Relaxed point defects in Co3Ga4Ni4Zn (P-3m1)

Each is one defect in a periodic cell, named by the atoms that it adds and removes. Nearby atoms may have rearranged, and its site needn't be the most stable one. Unless it was free, the lattice is the bulk crystal's, which may come from another functional.

One Co vacancy (Co47Ga64Ni64Zn16, net moment 1.5 μB), relaxed in r2SCAN:
191
Lattice="4.0436 -7.0037 0 -8.0872 0 0 0 0 -39.8525" pbc="T T T"
Co -2.022 -3.502 -39.838
Co 2.022 -3.502 -39.838
Co -4.044 0 -39.838
Co 0 0 -39.838
Co -4.044 -4.669 -39.037
Co 0 -4.669 -39.029
Co -6.065 -1.167 -39.037
Co -2.022 -1.167 -39.037
Co -2.023 -5.837 -38.223
Co 2.023 -5.837 -38.223
Co -4.044 -2.335 -38.232
Co 0 -2.333 -38.223
Ga 0 -7.001 -37.39
Ga -2.019 -3.503 -37.39
Ga 2.019 -3.503 -37.39
Ga 0 0 -37.387
Ni -4.044 -4.674 -36.527
Ni 0 -4.669 -36.503
Ni -6.07 -1.165 -36.527
Ni -2.017 -1.165 -36.527
Ga -2.023 -5.837 -35.686
Ga 2.023 -5.837 -35.686
Ga -4.044 -2.335 -35.711
Ga 0 -2.334 -35.686
Ni -6.064 -3.501 -34.888
Ni -2.023 -3.501 -34.888
Ni -4.044 -0.002 -34.888
Ni 0 0 -34.865
Ga -4.044 -4.67 -34.001
Ga 0 -4.669 -33.974
Ga -6.066 -1.167 -34.001
Ga -2.021 -1.167 -34.001
Ni -2.053 -5.854 -33.198
Ni 2.053 -5.854 -33.198
Ni -4.044 -2.335 -33.245
Ni 0 -2.299 -33.198
Zn 0 -6.99 -32.388
Zn -2.01 -3.508 -32.388
Zn 2.01 -3.508 -32.388
Zn 0 0 -32.262
Ni 0 -4.669 -31.503
Ni -4.044 -4.633 -31.529
Ni -6.034 -1.185 -31.529
Ni -2.053 -1.185 -31.529
Ga -2.065 -5.861 -30.725
Ga 2.065 -5.861 -30.725
Ga -4.044 -2.335 -30.747
Ga 0 -2.285 -30.725
Co -2.021 -3.502 -29.894
Co 2.021 -3.502 -29.894
Co -4.044 0 -29.894
Ga -4.044 -4.717 -29.047
Ga 0 -4.669 -29.029
Ga -6.107 -1.143 -29.047
Ga -1.98 -1.143 -29.047
Ni -4.044 -2.335 -28.277
Ni -1.989 -5.818 -28.247
Ni 1.989 -5.818 -28.247
Ni 0 -2.372 -28.247
Zn 0 0 -27.511
Zn -6.052 -3.494 -27.393
Zn -2.035 -3.494 -27.393
Zn -4.044 -0.015 -27.393
Ni -4.044 -4.703 -26.577
Ni -6.095 -1.15 -26.577
Ni -1.992 -1.15 -26.577
Ni 0 -4.669 -26.532
Ga -2.025 -5.838 -25.776
Ga 2.025 -5.838 -25.776
Ga -4.044 -2.335 -25.804
Ga 0 -2.331 -25.776
Ni 0 -7 -24.891
Ni -2.019 -3.504 -24.891
Ni 2.019 -3.504 -24.891
Ni 0 0 -24.903
Ga -4.044 -4.669 -24.09
Ga 0 -4.669 -24.065
Ga -6.065 -1.167 -24.09
Ga -2.022 -1.167 -24.09
Ni -2.025 -5.838 -23.256
Ni 2.025 -5.838 -23.256
Ni -4.044 -2.335 -23.276
Ni 0 -2.331 -23.256
Ga -6.063 -3.501 -22.388
Ga -2.024 -3.501 -22.388
Ga -4.044 -0.002 -22.388
Ga 0 0 -22.389
Co -4.044 -4.67 -21.55
Co -6.066 -1.167 -21.55
Co -2.021 -1.167 -21.55
Co 0 -4.669 -21.543
Co -4.044 -2.335 -20.75
Co -2.021 -5.836 -20.743
Co 2.021 -5.836 -20.743
Co 0 -2.335 -20.743
Co -2.022 -3.502 -19.936
Co 2.022 -3.502 -19.936
Co -4.044 0 -19.936
Co 0 0 -19.936
Co -4.044 -4.669 -19.134
Co 0 -4.669 -19.13
Co -6.066 -1.167 -19.134
Co -2.022 -1.167 -19.134
Co -2.022 -5.837 -18.323
Co 2.022 -5.837 -18.323
Co -4.044 -2.335 -18.326
Co 0 -2.334 -18.323
Ga -2.022 -3.502 -17.488
Ga 2.022 -3.502 -17.488
Ga -4.044 0 -17.488
Ga 0 0 -17.487
Ni -4.044 -4.669 -16.616
Ni 0 -4.669 -16.613
Ni -6.065 -1.167 -16.616
Ni -2.022 -1.167 -16.616
Ga -2.022 -5.837 -15.796
Ga 2.022 -5.837 -15.796
Ga -4.044 -2.335 -15.798
Ga 0 -2.334 -15.796
Ni -6.065 -3.501 -14.979
Ni -2.023 -3.501 -14.979
Ni -4.044 -0.001 -14.979
Ni 0 0 -14.979
Ga -4.044 -4.67 -14.082
Ga 0 -4.669 -14.082
Ga -6.066 -1.167 -14.082
Ga -2.021 -1.167 -14.082
Ni -2.022 -5.836 -13.326
Ni 2.022 -5.836 -13.326
Ni -4.044 -2.335 -13.328
Ni 0 -2.335 -13.326
Zn -2.022 -3.502 -12.466
Zn 2.022 -3.502 -12.466
Zn -4.044 0 -12.466
Zn 0 0 -12.466
Ni -4.044 -4.669 -11.586
Ni 0 -4.669 -11.586
Ni -6.065 -1.167 -11.586
Ni -2.022 -1.167 -11.586
Ga -2.022 -5.836 -10.839
Ga 2.022 -5.836 -10.839
Ga -4.044 -2.335 -10.839
Ga 0 -2.335 -10.839
Co -2.022 -3.502 -9.967
Co 2.022 -3.502 -9.967
Co -4.044 0 -9.967
Co 0 0 -9.967
Ga -4.044 -4.669 -9.082
Ga 0 -4.669 -9.082
Ga -6.065 -1.167 -9.082
Ga -2.022 -1.167 -9.082
Ni -2.022 -5.836 -8.339
Ni 2.022 -5.836 -8.339
Ni -4.044 -2.335 -8.338
Ni 0 -2.335 -8.339
Zn -2.022 -3.502 -7.461
Zn 2.022 -3.502 -7.461
Zn -4.044 0 -7.461
Zn 0 0 -7.461
Ni -4.044 -4.669 -6.599
Ni 0 -4.669 -6.599
Ni -6.066 -1.167 -6.599
Ni -2.022 -1.167 -6.599
Ga -2.022 -5.836 -5.844
Ga 2.022 -5.836 -5.844
Ga -4.044 -2.335 -5.845
Ga 0 -2.335 -5.844
Ni -2.022 -3.502 -4.943
Ni 2.022 -3.502 -4.943
Ni -4.044 0 -4.943
Ni 0 0 -4.945
Ga -4.044 -4.67 -4.13
Ga 0 -4.669 -4.128
Ga -6.066 -1.167 -4.13
Ga -2.021 -1.167 -4.13
Ni -2.021 -5.836 -3.315
Ni 2.021 -5.836 -3.315
Ni -4.044 -2.335 -3.319
Ni 0 -2.335 -3.315
Ga -2.022 -3.502 -2.438
Ga 2.022 -3.502 -2.438
Ga -4.044 0 -2.438
Ga 0 0 -2.438
Co -4.044 -4.669 -1.599
Co 0 -4.669 -1.594
Co -6.066 -1.167 -1.599
Co -2.022 -1.167 -1.599
Co -2.022 -5.836 -0.795
Co 2.022 -5.836 -0.795
Co -4.044 -2.335 -0.8
Co 0 -2.335 -0.795
